Relaxed structures: R-3 CaSnF6(01-12) on I-42m Cu2CdSnTe4(101)

3 cells of CaSnF6(01-12) on 2 of Cu2CdSnTe4(101), with [2-201] along [11-1]; the film is strained by −2.4% and −3.8% in the plane and +0.7% along its normal. The learned potential PET-MAD placed the film on the substrate, for up to three pairs of terminations. DFT then relaxed up to 6 Å on each side of the interface, with the rest of the substrate held and the rest of the film rigid, and the same atoms of each slab alone.

The interface (15 Ca, 8 Cd, 16 Cu, 90 F, 23 Sn and 32 Te atoms), relaxed in r2SCAN+rVV10:
184
Lattice="-3.1068 6.9127 0 -9.3205 -6.9127 0 0 0 56" pbc="T T F"
Te -7.953 1.602 7.381
Te -1.74 1.602 7.381
Te -10.712 -0.625 8.206
Te -4.498 -0.625 8.206
Sn -5.81 -3.057 8.446
Sn -2.703 3.855 8.446
Cu -9.253 -5.799 9.203
Cu -6.146 1.114 9.203
Te -7.888 -3.772 10.11
Te -4.781 3.14 10.11
Cd -9.384 -1.401 10.611
Cd -3.17 -1.401 10.611
Te -7.711 0.783 11.25
Te -1.497 0.783 11.25
Cu -6.203 -4.242 12.024
Cu -3.097 2.671 12.024
Te -10.886 -2.328 12.848
Te -4.673 -2.328 12.848
Sn -6.214 -0.069 13.436
Sn -3.107 6.844 13.436
Te -7.78 -4.722 14.024
Te -4.673 2.19 14.024
Cu -9.32 -2.827 14.824
Cu -6.214 4.086 14.824
Te -7.755 -0.943 15.601
Te -1.541 -0.943 15.601
Cd -9.321 1.327 16.211
Cd -3.107 1.327 16.211
Te -10.861 -3.315 16.822
Te -4.648 -3.315 16.822
Cu -6.214 -1.431 17.599
Cu -3.107 5.482 17.599
Te -10.886 0.465 18.398
Te -4.673 0.465 18.398
Sn -9.32 -4.189 18.987
Sn -6.214 2.724 18.987
Te -7.78 -1.93 19.575
Te -4.673 4.983 19.575
Cu -9.32 -0.034 20.374
Cu -3.107 -0.034 20.374
Te -7.755 1.85 21.151
Te -1.541 1.85 21.151
Cd -6.214 -2.793 21.762
Cd -3.107 4.12 21.762
Te -10.861 -0.522 22.373
Te -4.648 -0.522 22.373
Cu -9.321 -5.551 23.15
Cu -6.214 1.362 23.15
Te -7.837 -3.628 23.894
Te -4.665 3.241 23.95
Sn -3.02 -1.351 24.498
Sn -9.408 -1.417 24.595
Te -7.852 0.867 25.09
Te -1.554 0.956 25.162
Cu -6.277 -4.12 25.802
Cu -3.238 2.733 26.014
Te -4.711 -2.232 26.526
Te -11.155 -2.098 26.726
Cd -5.878 0.324 26.951
Cd -9.061 -6.329 27.304
Cu -6.111 3.453 27.774
Cu -9.188 -2.909 27.935
Te -7.283 -4.423 28.108
Te -4.237 1.994 28.296
F -8.912 -1.287 29.483
F -0.911 0.673 29.462
F -7.25 3.487 29.892
F -10.335 -3.555 30.483
F -6.227 -0.877 30.473
F -3.215 -0.94 30.651
F -8.11 1.059 30.692
F -4.315 4.149 30.656
F -8.114 -5.423 31.04
Ca -6.256 -4.111 31.163
Sn -8.086 -0.831 31.193
Sn -0.751 1.533 31.229
Ca -4.67 0.597 31.265
Ca -2.358 4.971 31.308
Sn -6.152 4.167 31.387
F -2.696 1.64 31.596
F -7.87 -2.698 31.739
F -9.9 -0.792 31.962
F -0.588 -0.287 31.97
F -5.848 2.31 31.982
F -4.824 -2.704 32.239
F -7.325 -0.241 32.924
F -9.767 -4.623 33.026
F -5.394 4.751 33.1
F -4.43 -0.14 33.367
F -9.546 2.115 33.364
F -2.403 4.364 33.414
F -9.197 -1.974 34.536
F -11.214 -0.046 34.519
F -3.964 2.265 34.525
F -6.03 -2.33 34.599
F -1.946 0.339 34.556
F -7.11 2.616 34.572
Ca -9.504 -5.349 35.153
Sn -5.879 -4.195 35.154
Sn -11.057 -1.891 35.154
Ca -7.433 -0.741 35.153
Sn -3.808 0.413 35.154
Ca -5.361 3.868 35.153
F -7.744 -4.146 35.773
F -3.62 -1.436 35.792
F -5.673 0.463 35.773
F -8.798 0.868 35.792
F -1.549 3.172 35.792
F -3.602 5.071 35.773
F -5.294 -3.61 36.947
F -10.472 -1.306 36.947
F -3.223 0.998 36.947
F -9.503 -6.191 37.251
F -7.432 -1.583 37.251
F -5.361 3.026 37.251
F -9.098 -3.759 38.407
F -4.98 -1.053 38.423
F -7.027 0.85 38.407
F -10.158 1.251 38.423
F -2.909 3.555 38.423
F -4.956 5.458 38.407
Sn -8.915 -5.609 39.044
Ca -10.469 -2.155 39.043
Sn -6.844 -1.001 39.044
Ca -3.22 0.15 39.043
Ca -8.398 2.454 39.043
Sn -4.773 3.608 39.044
F -6.656 -2.85 39.682
F -8.709 -0.951 39.663
F -11.834 -0.546 39.682
F -1.46 1.353 39.663
F -4.585 1.758 39.682
F -6.638 3.657 39.663
F -8.331 -5.024 40.837
F -6.259 -0.416 40.837
F -4.188 4.193 40.837
F -10.468 -2.997 41.141
F -3.219 -0.692 41.141
F -8.397 1.612 41.141
F -4.885 -2.868 42.297
F -8.016 -2.467 42.313
F -10.063 -0.564 42.297
F -0.767 -0.163 42.313
F -2.814 1.74 42.297
F -5.945 2.141 42.313
Ca -8.327 -5.873 42.933
Sn -9.88 -2.415 42.934
Ca -6.256 -1.264 42.933
Sn -2.631 -0.11 42.934
Sn -7.809 2.194 42.934
Ca -4.184 3.344 42.933
F -6.567 -4.64 43.548
F -4.495 -0.031 43.548
F -2.424 4.577 43.548
F -9.717 -4.264 43.561
F -7.646 0.345 43.561
F -5.574 4.953 43.561
F -9.252 -1.775 44.691
F -2.003 0.529 44.691
F -7.181 2.833 44.691
F -6.226 -1.962 45.099
F -11.404 0.342 45.099
F -4.154 2.646 45.099
F -7.923 -4.127 46.203
F -3.737 -1.453 46.181
F -5.851 0.482 46.203
F -8.915 0.851 46.181
F -1.666 3.155 46.181
F -3.78 5.09 46.203
Ca -9.259 -2.495 46.777
Ca -2.01 -0.191 46.777
Ca -7.188 2.113 46.777
Sn -5.596 -1.36 46.882
Sn -10.775 0.944 46.882
Sn -3.525 3.248 46.882
F -9.561 -5.95 47.501
F -5.436 -3.237 47.465
F -7.49 -1.341 47.501
F -10.614 -0.933 47.465
F -3.365 1.371 47.465
F -5.418 3.267 47.501
F -4.911 -0.704 48.551
F -10.089 1.6 48.551
F -2.84 3.904 48.551

The strained slab of R-3 CaSnF6(01-12) alone (15 Ca, 90 F and 15 Sn atoms), relaxed in r2SCAN+rVV10:
120
Lattice="-3.1068 6.9127 0 -9.3205 -6.9127 0 0 0 33.6" pbc="T T F"
F -4.937 -3.037 7.307
F -10.431 -0.394 7.281
F -4.031 2.118 7.665
F -10.354 -4.429 8.185
F -6.94 -4.735 8.343
F -4.996 -0.361 8.342
F -7.882 0.39 8.397
F -2.849 4.529 8.482
F -5.862 4.868 8.569
Sn -9.778 0.315 8.936
Sn -4.715 -2.188 9.008
Ca -6.014 1.494 8.98
Ca -8.514 -3.419 9.13
Ca -1.062 -0.742 9.106
Sn -2.797 2.666 9.08
F -6.643 -2.227 9.481
F -11.697 0.5 9.545
F -9.57 -1.544 9.592
F -2.567 0.774 9.594
F -7.455 2.961 9.818
F -4.463 2.768 10.103
F -1.79 3.163 10.713
F -4.242 -1.424 10.778
F -9.29 0.885 10.762
F -6.171 0.766 11.147
F -8.311 -3.961 11.222
F -4.123 5.363 11.156
F -5.799 -3.336 12.322
F -7.834 -1.417 12.272
F -10.976 -1.028 12.307
F -0.586 0.891 12.276
F -3.701 1.259 12.36
F -5.718 3.232 12.394
Sn -7.655 -3.249 12.932
Ca -4.03 -2.099 12.931
Ca -9.208 0.205 12.931
Sn -5.584 1.359 12.932
Ca -1.959 2.509 12.931
Sn -3.513 5.968 12.932
F -7.467 -5.099 13.57
F -9.52 -3.2 13.551
F -2.271 -0.896 13.551
F -5.396 -0.49 13.57
F -7.449 1.409 13.551
F -3.325 4.118 13.57
F -7.07 -2.665 14.725
F -12.248 -0.36 14.725
F -4.999 1.944 14.725
F -4.029 -2.941 15.029
F -9.208 -0.637 15.029
F -1.958 1.667 15.029
F -8.827 -4.716 16.201
F -10.874 -2.813 16.185
F -3.625 -0.509 16.185
F -6.756 -0.108 16.201
F -8.803 1.796 16.185
F -4.685 4.501 16.201
Ca -7.066 -3.513 16.821
Sn -3.442 -2.359 16.822
Sn -8.62 -0.055 16.822
Ca -4.995 1.095 16.821
Sn -1.371 2.249 16.822
Ca -2.924 5.704 16.821
F -5.307 -2.31 17.441
F -10.485 -0.005 17.441
F -3.236 2.299 17.441
F -8.432 -1.904 17.46
F -1.183 0.4 17.46
F -6.361 2.704 17.46
F -10.106 -4.079 18.615
F -2.857 -1.774 18.615
F -8.035 0.53 18.615
F -7.066 -4.355 18.919
F -4.995 0.253 18.919
F -2.923 4.862 18.919
F -6.661 -1.923 20.075
F -9.792 -1.522 20.091
F -11.839 0.382 20.075
F -2.543 0.783 20.091
F -4.59 2.686 20.075
F -7.721 3.087 20.091
Ca -10.103 -4.927 20.711
Sn -6.478 -3.773 20.712
Sn -11.656 -1.469 20.712
Ca -8.032 -0.319 20.711
Sn -4.407 0.835 20.712
Ca -5.96 4.29 20.711
F -8.343 -3.694 21.326
F -4.244 -1.014 21.339
F -6.271 0.914 21.326
F -9.421 1.291 21.339
F -2.172 3.595 21.339
F -4.2 5.523 21.326
F -5.85 -3.134 22.469
F -11.028 -0.83 22.469
F -3.779 1.475 22.469
F -8.001 -1.017 22.877
F -0.752 1.288 22.877
F -5.93 3.592 22.877
F -7.584 -5.116 23.959
F -9.699 -3.181 23.981
F -2.449 -0.877 23.981
F -5.513 -0.507 23.959
F -7.627 1.427 23.981
F -3.442 4.101 23.959
Ca -5.857 -3.854 24.555
Ca -11.035 -1.549 24.555
Ca -3.786 0.755 24.555
Sn -9.444 -5.023 24.66
Sn -7.372 -0.415 24.66
Sn -5.301 4.194 24.66
F -7.212 -2.291 25.243
F -12.39 0.013 25.243
F -5.14 2.317 25.243
F -4.088 -2.7 25.279
F -9.266 -0.396 25.279
F -2.016 1.909 25.279
F -8.758 -4.367 26.329
F -6.687 0.242 26.329
F -4.616 4.85 26.329

The interface (15 Ca, 8 Cd, 16 Cu, 90 F, 23 Sn and 32 Te atoms), relaxed in r2SCAN+rVV10:
184
Lattice="-3.1068 6.9127 0 -9.3205 -6.9127 0 0 0 56" pbc="T T F"
Te -10.377 0.391 7.218
Te -4.164 0.391 7.218
Cu -5.933 -1.012 8.083
Cu -2.826 5.901 8.083
Cd -8.716 -4.82 8.777
Cd -5.61 2.093 8.777
Te -7.907 -2.07 9.085
Te -4.8 4.843 9.085
Cu -9.545 -0.042 9.612
Cu -3.331 -0.042 9.612
Te -7.81 1.739 10.518
Te -1.597 1.739 10.518
Sn -6.188 -2.861 11.138
Sn -3.082 4.052 11.138
Te -10.894 -0.603 11.739
Te -4.681 -0.603 11.739
Cu -9.32 -5.62 12.521
Cu -6.214 1.293 12.521
Te -7.755 -3.736 13.298
Te -4.648 3.177 13.298
Cd -9.32 -1.465 13.909
Cd -3.107 -1.465 13.909
Te -7.755 0.805 14.52
Te -1.541 0.805 14.52
Cu -6.214 -4.223 15.297
Cu -3.107 2.689 15.297
Te -10.886 -2.328 16.096
Te -4.673 -2.328 16.096
Sn -6.214 -0.069 16.684
Sn -3.107 6.844 16.684
Te -7.78 -4.722 17.273
Te -4.673 2.19 17.273
Cu -9.32 -2.827 18.072
Cu -6.214 4.086 18.072
Te -7.755 -0.943 18.849
Te -1.541 -0.943 18.849
Cd -9.321 1.327 19.46
Cd -3.107 1.327 19.46
Te -10.861 -3.315 20.07
Te -4.648 -3.315 20.07
Cu -6.214 -1.431 20.847
Cu -3.107 5.482 20.847
Te -10.886 0.465 21.647
Te -4.673 0.465 21.647
Sn -9.32 -4.189 22.235
Sn -6.214 2.724 22.235
Te -7.78 -1.93 22.823
Te -4.673 4.983 22.823
Cu -9.321 -0.017 23.629
Cu -3.096 -0.023 23.621
Te -7.733 1.867 24.383
Te -1.54 1.887 24.418
Cd -3.075 4.194 25.009
Cd -6.363 -2.908 25.116
Te -4.718 -0.619 25.534
Te -10.913 -0.368 25.631
Cu -6.006 1.46 26.244
Cu -9.331 -5.354 26.483
Te -4.458 3.205 27.236
Sn -2.908 -1.478 27.427
Te -7.867 -3.499 27.514
Sn -8.994 -0.948 27.535
Te -7.684 1.306 28.14
Te -1.585 0.664 28.378
F -4.402 -2.376 29.055
F -9.998 -0.842 29.621
F -4.016 2.198 30.141
F -6.846 -5.049 30.568
F -10.296 -4.283 30.743
F -4.603 -0.282 30.673
F -2.831 4.614 30.871
F -5.641 4.699 30.879
Sn -4.501 -2.187 31.049
F -7.7 0.036 31.116
F -6.454 -2.3 31.151
Ca -8.297 -3.512 31.317
Ca -1.083 -0.609 31.349
Ca -5.891 1.385 31.294
Sn -9.637 0.091 31.363
F -7.542 2.828 31.488
Sn -2.794 2.782 31.551
F -11.563 0.307 31.801
F -9.474 -1.736 32.068
F -2.478 0.911 32.133
F -4.499 2.739 32.533
F -4.281 -1.723 32.958
F -9.296 0.887 33.131
F -1.916 3.359 33.212
F -8.257 -3.948 33.474
F -6.195 0.725 33.464
F -4.175 5.417 33.45
F -5.832 -3.379 34.641
F -7.845 -1.45 34.6
F -11.011 -1.047 34.633
F -0.582 0.875 34.631
F -3.739 1.19 34.7
F -5.779 3.188 34.716
Sn -7.693 -3.29 35.252
Ca -4.068 -2.14 35.251
Ca -9.246 0.164 35.251
Sn -5.622 1.318 35.252
Ca -1.997 2.468 35.251
Sn -3.551 5.927 35.252
F -7.505 -5.14 35.891
F -9.558 -3.241 35.871
F -2.309 -0.937 35.871
F -5.434 -0.531 35.891
F -7.487 1.368 35.871
F -3.363 4.077 35.891
F -7.108 -2.706 37.045
F -5.037 1.903 37.045
F -2.966 6.512 37.045
F -4.067 -2.982 37.349
F -9.246 -0.678 37.349
F -1.996 1.627 37.349
F -8.865 -4.757 38.522
F -10.912 -2.854 38.506
F -3.663 -0.55 38.506
F -6.794 -0.148 38.522
F -8.841 1.755 38.506
F -4.723 4.46 38.522
Ca -7.105 -3.554 39.141
Sn -3.48 -2.4 39.142
Sn -8.658 -0.096 39.142
Ca -5.033 1.054 39.141
Sn -1.409 2.209 39.142
Ca -2.962 5.663 39.141
F -5.345 -2.35 39.761
F -8.47 -1.945 39.781
F -10.523 -0.046 39.761
F -1.221 0.359 39.781
F -3.274 2.258 39.761
F -6.399 2.663 39.781
F -10.144 -4.12 40.935
F -2.895 -1.815 40.935
F -8.073 0.489 40.935
F -7.104 -4.396 41.239
F -5.032 0.213 41.239
F -2.961 4.821 41.239
F -6.699 -1.964 42.395
F -9.83 -1.562 42.411
F -11.877 0.341 42.395
F -2.581 0.742 42.411
F -4.628 2.645 42.395
F -7.759 3.046 42.411
Ca -10.141 -4.968 43.031
Sn -6.516 -3.814 43.032
Sn -11.694 -1.51 43.032
Ca -8.069 -0.359 43.031
Sn -4.445 0.795 43.032
Ca -5.998 4.249 43.031
F -8.381 -3.735 43.646
F -6.309 0.873 43.646
F -4.238 5.482 43.646
F -4.282 -1.054 43.659
F -9.46 1.25 43.659
F -2.21 3.554 43.659
F -5.888 -3.175 44.789
F -11.066 -0.871 44.789
F -3.817 1.434 44.789
F -8.039 -1.058 45.197
F -0.79 1.247 45.197
F -5.968 3.551 45.197
F -7.622 -5.157 46.279
F -9.737 -3.222 46.301
F -2.487 -0.918 46.301
F -5.551 -0.548 46.279
F -7.665 1.386 46.301
F -3.48 4.06 46.279
Ca -5.895 -3.894 46.875
Ca -11.073 -1.59 46.875
Ca -3.824 0.714 46.875
Sn -9.482 -5.064 46.98
Sn -7.41 -0.456 46.98
Sn -5.339 4.153 46.98
F -4.125 -2.741 47.599
F -7.25 -2.332 47.563
F -9.304 -0.436 47.599
F -2.054 1.868 47.599
F -5.178 2.276 47.563
F -3.107 6.885 47.563
F -8.796 -4.408 48.65
F -6.725 0.201 48.65
F -4.654 4.809 48.65
